Relaxed point defects in Li3Ga4AsTe6 (R3)

Each is one defect in a periodic cell, named by the atoms that it adds and removes. Nearby atoms may have rearranged, and its site needn't be the most stable one. Unless it was free, the lattice is the bulk crystal's, which may come from another functional.

Te in place of one Ga atom (As4Ga15Li12Te25, charge +1), relaxed in r2SCAN:
56
Lattice="-5.6811 -9.84 0 5.6811 -9.84 0 0 -6.56 14.2324" pbc="T T T"
Li 1.636 -8.418 0.015
Li -2.411 -7.098 0.021
Li 0.771 -4.252 0.016
Ga 5.628 -9.871 0.23
Te -1.302 -11.412 2.39
Te -0.903 -15.532 2.471
Te 2.463 -12.851 2.489
As -0.315 -19.718 2.695
Te 1.432 -8.359 2.729
Te 0.808 -4.254 2.728
Te -2.377 -6.784 2.772
Ga -1.768 -17.802 3.427
Ga 4.816 -12.216 3.457
Te -3.209 -9.441 3.537
Li -2.381 -13.593 3.572
Li 1.015 -10.849 3.615
Li 1.383 -14.991 3.71
Ga 0.033 -6.479 3.901
Te -1.718 -17.757 6.056
Te 4.865 -12.183 6.084
Te 1.593 -14.827 6.338
Te -2.336 -13.564 6.258
Te 0.712 -10.792 6.296
Te -3.236 -9.182 6.448
As -0.004 -6.492 6.367
Ga -3.282 -15.873 7.036
Ga 4.093 -14.498 7.068
Li -4.037 -11.686 7.1
Li 3.227 -10.302 7.098
Li 0.633 -17.152 7.158
Ga -0.704 -8.774 7.155
Ga -0.014 -13.062 7.425
Te -3.202 -15.909 9.66
Te 4.054 -14.482 9.691
Te 0.801 -17.416 9.827
Te -4.053 -11.685 9.793
Te 3.334 -10.314 9.797
Te -0.736 -8.929 9.765
As 0.011 -13.118 9.881
Ga -0.764 -15.426 10.55
Ga 2.405 -12.63 10.565
Ga -1.577 -11.297 10.568
Li 3.28 -16.871 10.684
Li -4.855 -14.06 10.713
Li 1.728 -8.402 10.754
Ga 0.034 -19.727 10.857
Te -0.792 -15.535 13.187
Te 2.434 -12.646 13.189
Te -1.66 -11.282 13.198
As 0.012 -19.755 13.333
Te 0.771 -24.005 13.412
Te 3.273 -16.92 13.388
Te -4.093 -18.24 13.459
Ga -1.543 -17.903 14.003
Ga -0.813 -22.02 14.064
Ga 2.385 -19.275 14.078

Te in place of one Ga atom (As4Ga15Li12Te25, charge +2, atomic moments summing to 0.6 μB), relaxed in r2SCAN:
56
Lattice="-5.6811 -9.84 0 5.6811 -9.84 0 0 -6.56 14.2324" pbc="T T T"
Li 1.629 -8.396 0.008
Li -2.388 -7.095 0
Li 0.774 -4.276 0.008
Ga -0.002 -19.705 0.18
Te -1.386 -11.383 2.411
Te -0.884 -15.502 2.464
Te 2.418 -12.811 2.492
As -0.308 -19.731 2.664
Te 1.489 -8.373 2.717
Te 0.743 -4.297 2.713
Te -2.339 -6.844 2.773
Ga -1.724 -17.761 3.458
Ga 4.795 -12.234 3.491
Te -3.257 -9.425 3.539
Li -2.436 -13.616 3.578
Li 0.974 -10.824 3.643
Li 1.418 -14.997 3.703
Ga 0.082 -6.531 3.94
Te -1.707 -17.764 6.074
Te 4.853 -12.182 6.1
Te 1.592 -14.838 6.331
Te -2.333 -13.575 6.256
Te 0.715 -10.804 6.308
Te -3.24 -9.234 6.423
As 0 -6.498 6.389
Ga -3.272 -15.876 7.049
Ga 4.081 -14.505 7.074
Li -4.049 -11.735 7.101
Li 3.222 -10.3 7.109
Li 0.642 -17.158 7.16
Ga -0.681 -8.782 7.159
Ga -0.014 -13.075 7.429
Te -3.195 -15.906 9.663
Te 4.057 -14.476 9.69
Te 0.826 -17.409 9.836
Te -4.059 -11.653 9.795
Te 3.325 -10.3 9.799
Te -0.771 -8.921 9.761
As 0.017 -13.111 9.881
Ga -0.755 -15.422 10.525
Ga 2.411 -12.623 10.554
Ga -1.579 -11.297 10.563
Li 3.29 -16.845 10.728
Li -4.848 -14.052 10.692
Li 1.704 -8.392 10.733
Ga 0.016 -19.703 10.854
Te -0.781 -15.536 13.168
Te 2.445 -12.645 13.177
Te -1.661 -11.264 13.196
As 0.014 -19.743 13.345
Te 0.795 -23.987 13.401
Te -4.092 -18.269 13.439
Te 3.281 -16.897 13.441
Ga -1.556 -17.887 13.965
Ga -0.811 -22.02 14.052
Ga 2.387 -19.264 14.08

As in place of one Li atom (As5Ga16Li11Te24, charge +4), relaxed in r2SCAN:
56
Lattice="-5.6811 -9.84 0 5.6811 -9.84 0 0 -6.56 14.2324" pbc="T T T"
Ga 2.329 -12.724 0.035
Li 0.879 -4.189 0.029
Ga -1.545 -11.392 0.102
As 1.713 -8.425 0.059
Ga -5.478 -9.766 0.372
Te -0.74 -15.466 2.544
Te 2.474 -12.617 2.609
Te -2.309 -7.081 2.645
Te -1.586 -11.26 2.682
Te 0.798 -4.263 2.71
As 0.096 -19.722 2.806
Te 1.72 -8.397 2.834
Ga -1.349 -17.815 3.417
Ga 4.908 -12.155 3.506
Ga -3.204 -9.368 3.523
Li 1.741 -15.007 3.568
Li -2.42 -13.649 3.6
Li 0.835 -10.83 3.736
Ga -0.062 -6.467 3.813
Te -1.932 -17.802 5.981
Te 4.781 -12.211 6.117
Te -3.245 -9.317 6.12
Te 1.447 -14.947 6.244
Te -2.441 -13.495 6.258
As -0.058 -6.537 6.279
Te 0.816 -10.775 6.452
Ga 3.957 -14.586 6.887
Li 0.611 -17.398 7.032
Ga -3.377 -15.796 6.977
Ga -0.835 -8.814 7.03
Li -4.144 -11.635 7.148
Ga -0.073 -13.092 7.323
Li 3.326 -10.297 7.411
Te 4.026 -14.602 9.537
Te -3.286 -15.938 9.621
Te -0.88 -8.89 9.673
Te 0.667 -17.501 9.763
As -0.11 -13.134 9.818
Te -4.132 -11.7 9.858
Te 3.209 -10.441 10.234
Ga 2.297 -12.885 10.339
Ga -0.815 -15.453 10.394
Ga -1.653 -11.226 10.534
Li 3.101 -16.864 10.615
Li -4.951 -14.097 10.649
Li 1.553 -8.381 10.668
Ga 0.03 -19.75 10.973
Te 2.52 -12.708 13.102
Te -0.74 -15.551 13.245
Te -1.567 -11.017 13.175
Te 0.909 -23.982 13.352
As 0.008 -19.71 13.448
Te -3.995 -18.131 13.392
Te 3.358 -16.874 13.417
Ga -0.591 -22.036 14.189
Li -2.25 -13.435 14.212

As in place of one Li atom (As5Ga16Li11Te24, charge -2), loosely relaxed in r2SCAN:
56
Lattice="-5.6811 -9.84 0 5.6811 -9.84 0 0 -6.56 14.2324" pbc="T T T"
Li 0.854 -4.345 0.002
Ga -5.609 -9.975 0.212
As 2.225 -8.892 1.688
Te -1.478 -11.214 2.449
Te -0.95 -15.486 2.476
Te 2.532 -12.812 2.512
Te -2.703 -6.898 2.628
As 0.167 -19.74 2.681
Te 0.757 -4.269 2.732
Ga -1.634 -18.005 3.076
Li 1.064 -10.72 3.166
Ga -3.153 -9.389 3.34
Ga 4.934 -12.107 3.408
Li -2.418 -13.521 3.553
Li 1.349 -14.921 3.689
Te 1.013 -8.179 3.882
Ga -0.522 -6.219 3.899
Te -1.62 -17.748 5.878
Te -3.172 -9.324 5.983
Te 4.858 -12.141 6.085
Te 0.739 -10.874 6.197
Te -2.324 -13.571 6.256
Te 1.594 -14.886 6.37
As -0.132 -6.365 6.394
Ga -3.285 -15.929 6.891
Ga -0.755 -8.793 6.909
Li 0.78 -17.365 7.041
Li -4.014 -11.647 7.058
Li 3.228 -10.212 7.069
Ga 4.045 -14.41 7.182
Ga 0.019 -13.067 7.442
Te -3.22 -15.895 9.57
Te -0.808 -8.945 9.583
Te 0.767 -17.408 9.763
Te 3.977 -14.387 9.774
Te -4.101 -11.645 9.783
Te 3.304 -10.27 9.807
As -0.026 -13.117 9.902
Ga -1.604 -11.28 10.532
Li 3.272 -16.872 10.637
Ga -0.805 -15.437 10.581
Li 1.625 -8.359 10.643
Li -4.871 -14.055 10.683
Ga 2.339 -12.543 10.723
Ga 0.004 -19.674 10.892
Te -0.616 -15.577 13.192
Te -1.63 -11.298 13.167
Te -4.015 -18.318 13.338
Te 3.394 -16.981 13.348
Te 2.422 -12.91 13.294
Te 0.789 -24.037 13.385
As 0.022 -19.76 13.365
Ga -1.522 -17.878 14.046
Ga -0.844 -22.042 14.092
Ga 2.438 -19.282 14.108
Li -2.343 -13.73 14.164

As in place of one Li atom (As5Ga16Li11Te24, charge +1, atomic moments summing to 0.5 μB), relaxed in r2SCAN:
56
Lattice="-5.6811 -9.84 0 5.6811 -9.84 0 0 -6.56 14.2324" pbc="T T T"
Li -2.4 -6.975 0.059
Li 0.788 -4.31 0.063
As 1.431 -8.932 0.179
Ga 0.076 -19.649 0.321
Te -0.767 -15.467 2.547
Te 2.477 -12.563 2.517
Te -1.653 -11.186 2.541
Te -2.345 -7 2.738
Te 0.79 -4.256 2.748
As 0.007 -19.657 2.787
Te 1.617 -8.332 2.968
Ga -1.506 -17.781 3.518
Ga 4.905 -12.12 3.477
Ga -3.276 -9.329 3.483
Li 1.682 -14.902 3.581
Li -2.389 -13.579 3.582
Li 0.772 -10.797 3.592
Ga -0.036 -6.465 3.896
Te -1.646 -17.764 6.143
Te 4.867 -12.202 6.105
Te -3.22 -9.348 6.106
Te 1.583 -14.929 6.284
Te -2.357 -13.58 6.277
Te 0.782 -10.847 6.282
As -0.011 -6.54 6.357
Ga -3.291 -15.898 7.016
Ga 4.068 -14.54 7.015
Ga -0.78 -8.865 7.003
Li 0.808 -17.331 7.146
Li -4.042 -11.685 7.131
Li 3.264 -10.316 7.157
Ga 0.009 -13.118 7.37
Te -3.25 -15.906 9.646
Te -0.786 -8.952 9.638
Te 4.036 -14.468 9.65
Te 0.753 -17.421 9.847
Te -4.105 -11.643 9.838
As -0.003 -13.107 9.852
Te 3.302 -10.309 9.873
Ga -0.799 -15.405 10.445
Li 3.261 -16.865 10.524
Ga -1.607 -11.278 10.542
Ga 2.39 -12.65 10.586
Li -4.888 -14.045 10.693
Li 1.637 -8.394 10.724
Ga -0.01 -19.701 10.948
Te -1.016 -15.556 13.111
Te 2.475 -12.707 13.236
Te -1.632 -11.22 13.185
Te 3.433 -16.966 13.261
Te 0.803 -23.972 13.402
As -0.004 -19.703 13.427
Te -4.151 -18.272 13.439
Ga -0.772 -22.004 14.143
Ga 2.391 -19.258 14.132
Ga -1.649 -17.937 14.154

As in place of one Li atom (As5Ga16Li11Te24, charge -1, atomic moments summing to 0.5 μB), loosely relaxed in r2SCAN:
56
Lattice="-5.6811 -9.84 0 5.6811 -9.84 0 0 -6.56 14.2324" pbc="T T T"
Li 0.86 -4.276 0.003
Ga -5.581 -9.961 0.171
As 2.307 -8.646 1.591
Te -1.558 -11.25 2.445
Te -0.915 -15.48 2.463
Te 2.478 -12.609 2.507
Te -2.734 -6.924 2.624
As 0.177 -19.791 2.654
Te 0.684 -4.323 2.73
Ga -1.49 -17.996 3.102
Ga 4.92 -12.127 3.431
Li 0.834 -10.738 3.427
Ga -3.185 -9.406 3.371
Li -2.486 -13.589 3.538
Li 1.396 -14.809 3.644
Te 1.114 -8.163 3.832
Ga -0.574 -6.296 3.901
Te -1.593 -17.772 5.875
Te -3.184 -9.343 6.005
Te 4.869 -12.159 6.093
Te -2.334 -13.59 6.24
Te 1.59 -14.873 6.34
Te 0.745 -10.866 6.267
As -0.134 -6.415 6.39
Ga -3.276 -15.951 6.892
Li 0.802 -17.345 7.023
Ga -0.785 -8.812 6.978
Li -4.011 -11.673 7.082
Li 3.256 -10.229 7.09
Ga 4.04 -14.434 7.164
Ga -0.006 -13.091 7.436
Te -3.221 -15.931 9.562
Te -0.828 -8.954 9.626
Te 0.734 -17.439 9.736
Te 3.983 -14.455 9.764
Te -4.095 -11.676 9.801
Te 3.308 -10.347 9.828
As -0.036 -13.137 9.901
Li 3.214 -16.903 10.623
Ga -0.811 -15.459 10.571
Ga -1.61 -11.295 10.561
Li 1.64 -8.409 10.6
Li -4.873 -14.095 10.671
Ga 2.336 -12.624 10.69
Ga 0.01 -19.702 10.887
Te -0.586 -15.56 13.183
Te -1.622 -11.25 13.199
Te -3.994 -18.29 13.294
Te 3.398 -16.922 13.328
Te 2.46 -12.811 13.29
Te 0.821 -24.017 13.375
As 0.041 -19.725 13.361
Ga -1.513 -17.848 14.032
Ga -0.78 -22.011 14.077
Ga 2.437 -19.22 14.089
Li -2.304 -13.705 14.164

Li in place of one Te atom (As4Ga16Li13Te23, charge +1), relaxed in r2SCAN:
56
Lattice="-5.6811 -9.84 0 5.6811 -9.84 0 0 -6.56 14.2324" pbc="T T T"
Li 1.892 -8.37 0.246
Ga -5.557 -9.834 0.303
Te -0.879 -15.465 2.527
Te 2.428 -12.48 2.554
Te -1.355 -11.074 2.568
Te -2.238 -7.11 2.594
Te 0.695 -4.25 2.705
As 0.011 -19.62 2.757
Ga 3.529 -8.113 2.983
Li 1.687 -15.073 3.377
Li -2.504 -13.476 3.404
Li 1.23 -10.105 3.399
Ga 4.9 -12.019 3.47
Ga -3.277 -9.43 3.472
Ga -0.402 -6.143 4.067
Li 0.087 -12.909 4.357
Te -1.818 -17.713 5.801
Te 4.87 -12.114 6.109
Te -3.256 -9.233 6.091
Te 1.557 -14.817 6.211
Te -2.312 -13.478 6.205
Te 0.782 -10.743 6.236
As -0.024 -6.457 6.424
Li 0.582 -17.256 6.981
Ga -3.194 -15.857 6.961
Ga -0.838 -8.799 7.03
Ga 4.038 -14.415 7.052
Li -4.021 -11.6 7.135
Li 3.287 -10.15 7.139
Ga 0.015 -13.021 7.433
Te -3.154 -15.809 9.609
Te 0.805 -17.369 9.719
Te 4.02 -14.436 9.669
Te -0.745 -8.891 9.653
Te -4.064 -11.619 9.841
Te -2.327 -20.088 9.853
As 0.035 -13.048 9.9
Ga -0.701 -15.386 10.551
Ga 2.432 -12.562 10.619
Ga -1.584 -11.213 10.568
Li 3.274 -16.849 10.664
Li -4.869 -14.022 10.729
Li 1.717 -8.301 10.705
Ga 0.06 -19.618 10.897
Te -0.586 -15.467 13.212
Te -1.585 -11.133 13.208
Te 2.536 -12.593 13.252
Te 0.837 -23.917 13.448
As 0.087 -19.621 13.381
Te -3.944 -18.154 13.436
Te 3.444 -16.825 13.384
Ga 2.447 -19.122 14.106
Ga -1.445 -17.783 14.119
Li -2.29 -13.571 14.067
Ga -0.703 -21.884 14.151
Li 0.868 -10.723 14.195

Li in place of one Te atom (As4Ga16Li13Te23, charge +3), relaxed in r2SCAN:
56
Lattice="-5.6811 -9.84 0 5.6811 -9.84 0 0 -6.56 14.2324" pbc="T T T"
Li 0.806 -4.177 0.003
Ga -5.554 -9.799 0.199
Te -0.799 -15.359 2.47
Te -1.39 -11.16 2.527
Te 2.426 -12.401 2.558
Te -2.201 -7.13 2.593
As 0.191 -19.713 2.695
Te 0.647 -4.216 2.721
Li 1.821 -14.969 3.37
Ga -0.896 -17.688 3.521
Li -2.571 -13.477 3.466
Li 1.008 -10.265 3.536
Ga -3.129 -9.443 3.516
Ga 4.849 -12.025 3.556
Ga -0.442 -6.095 4.105
Li 0.102 -12.924 4.418
Te -1.934 -17.803 5.853
Te -3.269 -9.236 6.103
Te 1.542 -14.826 6.21
Te -2.31 -13.476 6.19
Te 4.885 -12.127 6.161
Te 0.739 -10.752 6.265
As -0.064 -6.458 6.444
Li 0.564 -17.271 7.003
Ga -3.291 -15.765 6.957
Ga 4.007 -14.424 7.096
Li -4 -11.606 7.148
Ga -0.861 -8.802 7.077
Li 3.236 -10.303 7.194
Ga 0.007 -13.044 7.463
Te -3.186 -15.834 9.562
Te 0.795 -17.371 9.71
Te 3.973 -14.418 9.696
Te -0.781 -8.885 9.677
Te -4.096 -11.632 9.831
Te -2.367 -20.041 9.861
As -0.002 -13.047 9.912
Ga -0.741 -15.399 10.49
Ga 2.393 -12.518 10.593
Ga -1.628 -11.213 10.559
Li 3.243 -16.841 10.66
Li -4.896 -14.039 10.664
Li 1.656 -8.285 10.718
Ga 0.043 -19.619 10.861
Te -0.75 -15.489 13.137
Te 2.519 -12.527 13.239
Te -1.602 -11.141 13.201
Te 0.871 -23.917 13.388
As 0.085 -19.621 13.356
Te -3.996 -18.203 13.44
Te 3.44 -16.838 13.384
Li 1.733 -14.942 13.928
Ga -0.683 -21.915 13.997
Ga 2.447 -19.139 14.094
Ga -1.492 -17.82 14.065
Li -2.298 -13.537 14.092

Li in place of one Te atom (As4Ga16Li13Te23, charge -1), relaxed in r2SCAN:
56
Lattice="-5.6811 -9.84 0 5.6811 -9.84 0 0 -6.56 14.2324" pbc="T T T"
Li 0.867 -4.069 0.079
Li 1.855 -8.311 0.332
Ga 0.109 -19.629 0.354
Te -0.848 -15.391 2.538
Te 2.433 -12.376 2.597
Te -1.34 -11.033 2.578
Te -2.271 -7.053 2.677
Te 0.725 -4.422 2.738
As 0.054 -19.654 2.799
Ga 3.511 -8.064 2.917
Li -2.545 -13.417 3.348
Li 1.741 -15.002 3.402
Ga 5.023 -12.144 3.409
Ga -3.255 -9.326 3.419
Li 1.205 -9.891 3.471
Ga 0.336 -7.08 3.676
Li 0.096 -12.861 4.355
Te -1.854 -17.72 5.762
Te 4.891 -12.166 6.08
Te -3.234 -9.256 6.093
Te 1.545 -14.806 6.23
Te -2.337 -13.521 6.205
As -0.041 -6.486 6.245
Te 0.741 -10.737 6.279
Li 0.582 -17.283 6.918
Ga -3.332 -15.908 6.934
Ga 4.098 -14.505 6.978
Ga -0.829 -8.706 7.044
Li -4.014 -11.611 7.126
Li 3.306 -10.203 7.074
Ga -0.022 -13.029 7.437
Te -3.18 -15.803 9.605
Te 3.992 -14.444 9.643
Te 0.771 -17.344 9.711
Te -0.767 -8.877 9.693
Te -2.337 -20.095 9.828
As 0.007 -13.034 9.918
Te -4.068 -11.595 9.863
Ga -0.743 -15.365 10.572
Ga 2.421 -12.577 10.624
Ga -1.589 -11.189 10.637
Li 3.246 -16.831 10.689
Li -4.915 -14.018 10.699
Li 1.709 -8.295 10.699
Ga 0.038 -19.593 10.9
Te -0.629 -15.417 13.232
Te 2.493 -12.531 13.264
Te -1.607 -11.131 13.283
Te 0.766 -23.884 13.41
As 0.065 -19.583 13.382
Te -3.958 -18.09 13.421
Te 3.409 -16.791 13.418
Ga -0.731 -21.841 14.17
Ga 2.424 -19.094 14.166
Ga -1.461 -17.745 14.153
Li -2.391 -13.58 14.223

Li in place of one Te atom (As4Ga16Li13Te23, charge -3), relaxed in r2SCAN:
56
Lattice="-5.6811 -9.84 0 5.6811 -9.84 0 0 -6.56 14.2324" pbc="T T T"
Ga -1.22 -11.222 0.163
Ga -5.398 -9.85 0.31
Li 2.535 -8.357 0.349
Te -0.862 -15.47 2.497
Te 2.372 -12.342 2.546
Li 0.894 -9.748 2.599
Te -2.453 -7.096 2.633
Te 0.622 -4.436 2.643
As 0.036 -19.694 2.753
Te -1.577 -11.273 2.791
Ga 3.517 -8.167 2.985
Li 1.687 -14.965 3.438
Ga 4.962 -12.154 3.374
Li -2.639 -13.662 3.472
Ga -3.334 -9.355 3.509
Ga 0.192 -7.125 3.536
Li 0.031 -12.837 4.437
Te -1.849 -17.674 5.751
Te 4.848 -12.161 6.042
As -0.172 -6.493 6.08
Te 1.465 -14.766 6.239
Te -2.389 -13.501 6.231
Te 0.7 -10.683 6.198
Te -3.351 -9.183 6.174
Ga -3.497 -15.917 6.855
Ga 4.034 -14.513 6.929
Li 3.249 -10.168 7.027
Ga -0.872 -8.689 7
Li 0.484 -17.176 7.204
Li -4.065 -11.595 7.152
Ga -0.049 -12.918 7.469
Te -3.359 -15.804 9.409
Te 3.947 -14.396 9.587
Te -0.785 -8.794 9.654
Te -2.29 -20.048 9.793
Te 1.625 -21.374 9.9
As -0.031 -13.004 9.914
Te 0.564 -17.131 10.001
Ga 2.357 -12.502 10.527
Li 3.149 -16.789 10.592
Li -4.946 -14.009 10.604
Ga -1.523 -11.14 10.573
Li 1.718 -8.244 10.605
Ga 0.073 -19.494 10.921
Ga -1.213 -15.134 11.206
Te 2.59 -12.546 13.197
Te -1.467 -11.245 13.244
Te 3.681 -16.976 13.294
Te 0.873 -23.921 13.356
As 0.17 -19.634 13.414
Te -3.656 -17.997 13.358
Ga -0.64 -21.882 14.131
Ga 2.556 -19.209 14.13
Li -2.149 -13.836 14.124
Te -0.001 -15.551 14.157
Li 1.02 -10.561 14.217

Li in place of one Te atom (As4Ga16Li13Te23, charge +2, atomic moments summing to 0.5 μB), relaxed in r2SCAN:
56
Lattice="-5.6811 -9.84 0 5.6811 -9.84 0 0 -6.56 14.2324" pbc="T T T"
Ga -5.541 -9.795 0.261
Te -0.902 -15.24 2.463
Te -1.277 -11.085 2.529
Te 2.454 -12.454 2.551
Te -2.261 -7.135 2.619
As 0.177 -19.72 2.732
Te 0.681 -4.291 2.707
Li 1.727 -15 3.351
Li -2.594 -13.351 3.473
Ga 4.9 -12.072 3.502
Ga -3.152 -9.508 3.485
Li 1.179 -10.241 3.566
Ga -0.311 -17.47 3.806
Ga -0.433 -6.157 4.085
Li 0.08 -12.968 4.351
Te -2.138 -17.832 5.726
Te 4.844 -12.181 6.119
Te -3.282 -9.267 6.092
Te 1.483 -14.879 6.206
Te -2.349 -13.501 6.202
Te 0.731 -10.785 6.276
As -0.093 -6.481 6.44
Li 0.394 -17.362 6.937
Ga -3.295 -15.822 6.967
Ga 3.961 -14.472 7.068
Li -4.054 -11.629 7.142
Ga -0.877 -8.826 7.063
Li 3.266 -10.278 7.166
Ga -0.021 -13.068 7.443
Te -3.212 -15.806 9.591
Te 0.77 -17.354 9.663
Te 3.97 -14.428 9.68
Te -0.784 -8.887 9.671
Te 1.583 -21.46 9.83
Te -2.359 -20.059 9.839
As -0.006 -13.048 9.898
Ga -0.755 -15.388 10.492
Ga 2.392 -12.532 10.587
Ga -1.623 -11.214 10.557
Li 3.225 -16.844 10.659
Li -4.915 -14.01 10.711
Li 1.677 -8.294 10.702
Ga 0.043 -19.597 10.851
Te -0.723 -15.464 13.138
Te 2.519 -12.514 13.224
Te -1.601 -11.142 13.197
As 0.092 -19.601 13.334
Te 0.841 -23.89 13.434
Te -3.966 -18.167 13.438
Te 3.458 -16.838 13.389
Li 1.764 -14.926 13.987
Ga -0.697 -21.861 14.062
Ga 2.448 -19.133 14.095
Ga -1.462 -17.799 14.077
Li -2.309 -13.538 14.115
Li 0.816 -10.706 14.212

Li in place of one As atom (As3Ga16Li13Te24, charge +2), relaxed in r2SCAN:
56
Lattice="-5.6811 -9.84 0 5.6811 -9.84 0 0 -6.56 14.2324" pbc="T T T"
Li 1.616 -8.339 0.156
Li 0.716 -4.296 0.193
Te -1.8 -11.396 2.423
Te -0.822 -16.03 2.486
Te 2.223 -12.716 2.539
Te -2.322 -6.835 2.692
Te 1.311 -8.273 2.837
Te 0.629 -3.901 2.847
Li -2.383 -13.971 3.483
Ga 3.844 -8.57 3.461
Ga 4.472 -11.796 3.551
Li 0.596 -10.8 3.555
Ga -2.335 -9.207 3.56
Li 1.41 -15.071 3.685
Ga -0.027 -6.212 3.904
Li 0.062 -19.674 5.127
Te -3.056 -9.329 6.041
Te -1.674 -17.732 6.082
Te -2.263 -13.592 6.184
Te 4.763 -12.155 6.208
Te 0.785 -10.809 6.279
Te 1.611 -14.876 6.352
As 0.006 -6.446 6.37
Li -3.992 -11.739 7.002
Li 0.823 -17.315 7.083
Ga -3.281 -15.816 7.056
Ga -0.615 -8.777 7.13
Ga 4.059 -14.551 7.174
Li 3.224 -10.212 7.216
Ga 0.025 -13.073 7.425
Te -3.22 -15.852 9.664
Te -4.02 -11.531 9.706
Te -0.752 -8.881 9.731
Te 0.726 -17.43 9.785
Te 4.026 -14.516 9.78
As 0 -13.097 9.891
Te 3.361 -10.378 9.85
Ga -0.767 -15.409 10.527
Li -4.842 -13.901 10.528
Ga 2.377 -12.65 10.625
Ga -1.567 -11.251 10.56
Li 1.758 -8.419 10.57
Li 3.17 -16.907 10.687
Ga 0.023 -19.71 10.922
Te 0.9 -23.936 13.228
Te -0.74 -15.554 13.175
Te -1.66 -11.226 13.203
Te -4.04 -18.426 13.27
Te 2.427 -12.629 13.255
As -0.004 -19.784 13.405
Te 3.198 -16.868 13.438
Ga 0.044 -6.632 13.563
Ga -1.538 -17.879 13.995
Ga -0.811 -22.108 14.124
Ga 2.357 -19.28 14.139
Li -2.303 -13.655 14.224

Li in place of one As atom (As3Ga16Li13Te24, charge +4), loosely relaxed in r2SCAN:
56
Lattice="-5.6811 -9.84 0 5.6811 -9.84 0 0 -6.56 14.2324" pbc="T T T"
Li 1.657 -8.336 0.035
Li -2.362 -7.107 0.082
Li 0.676 -4.299 0.056
Te -0.69 -15.753 2.435
Te 2.639 -12.452 2.372
Te -1.575 -11.365 2.411
Te 0.935 -4.479 2.741
Te 1.337 -8.449 2.754
Te -2.467 -6.884 2.792
Li -2.212 -13.729 3.621
Ga -2.449 -9.324 3.607
Ga -2.276 -17.242 3.727
Li 1.457 -14.468 3.668
Ga 4.733 -12.942 3.688
Li 0.83 -10.94 3.677
Ga -0.082 -6.584 3.957
Li 0.968 -17.117 4.552
Te -3.228 -9.378 6.05
Te -1.708 -17.769 6.159
Te 4.819 -12.376 6.153
Te 1.555 -14.966 6.312
Te -2.38 -13.681 6.278
Te 0.652 -10.939 6.312
As -0.042 -6.633 6.408
Li -4.047 -11.761 6.994
Li 3.167 -10.406 6.955
Ga -0.767 -8.915 7.148
Ga -3.371 -15.904 7.186
Ga 4.04 -14.701 7.162
Li 0.78 -17.353 7.278
Ga -0.081 -13.2 7.45
Te -4.066 -11.579 9.67
Te 3.373 -10.486 9.651
Te -0.78 -8.97 9.736
Te -3.327 -15.936 9.772
Te 3.981 -14.632 9.751
Te 0.627 -17.443 9.867
As -0.042 -13.183 9.884
Li -4.913 -13.919 10.523
Ga 2.362 -12.717 10.511
Ga -1.607 -11.334 10.494
Li 3.123 -17.013 10.56
Ga -0.87 -15.428 10.581
Li 1.765 -8.593 10.553
Ga -0.037 -19.773 10.86
Te -1.678 -11.328 13.138
Te 0.88 -23.913 13.239
Te -0.779 -15.505 13.219
Te 2.407 -12.602 13.159
Te -4.041 -18.412 13.293
Te 3.183 -16.865 13.25
As 0.001 -19.752 13.351
Ga 0.014 -6.622 13.474
Ga -0.841 -22.041 13.932
Ga 2.435 -19.293 13.925
Ga -1.54 -17.851 13.95

Li in place of one As atom (As3Ga16Li13Te24, charge -2), loosely relaxed in r2SCAN:
56
Lattice="-5.6811 -9.84 0 5.6811 -9.84 0 0 -6.56 14.2324" pbc="T T T"
Ga 0.013 -19.609 1.908
Te -1.46 -11.162 2.446
Te -0.963 -15.29 2.519
Te 2.372 -12.808 2.48
Te 1.554 -8.369 2.609
Te -2.324 -6.972 2.579
Te 0.811 -4.319 2.581
Ga -1.552 -17.812 3.039
Ga 4.887 -12.076 2.97
Ga -3.31 -9.373 3
Li 1.537 -15.1 3.528
Li 0.96 -10.789 3.536
Li -2.515 -13.373 3.569
Ga 0.021 -6.552 3.676
Li -0.047 -19.679 4.588
Te 4.871 -12.271 5.85
Te -3.199 -9.348 5.844
Te -1.675 -17.74 5.885
As -0.007 -6.564 6.212
Te 1.597 -14.938 6.266
Te -2.375 -13.596 6.29
Te 0.767 -10.836 6.268
Li 0.78 -17.405 7.041
Ga -3.308 -15.946 7.004
Ga 4.108 -14.561 6.98
Li 3.344 -10.322 7.023
Ga -0.806 -8.839 6.974
Li -4.099 -11.63 7.068
Ga 0.011 -13.128 7.356
Te -3.218 -15.981 9.648
Te 4.068 -14.492 9.638
Te -0.851 -8.94 9.631
Te 0.846 -17.439 9.77
As 0.006 -13.144 9.822
Te -4.118 -11.755 9.808
Te 3.308 -10.307 9.755
Ga -0.755 -15.471 10.523
Ga -1.617 -11.314 10.534
Ga 2.412 -12.641 10.552
Ga 0.014 -19.72 10.859
Li 3.289 -16.858 10.929
Li 1.623 -8.467 10.903
Li -4.859 -14.152 11.003
Te -0.766 -15.532 13.13
Te -1.676 -11.24 13.148
Te 2.457 -12.597 13.158
As -0.01 -19.674 13.311
Te -4.165 -17.955 13.656
Te 3.551 -16.949 13.683
Te 0.594 -24.08 13.768
Ga -1.628 -17.903 14.041
Ga -0.747 -21.918 14.122
Ga 2.347 -19.174 14.084
Li 1.717 -15.034 14.113
Li -2.489 -13.634 14.08
Li 0.812 -10.66 14.075
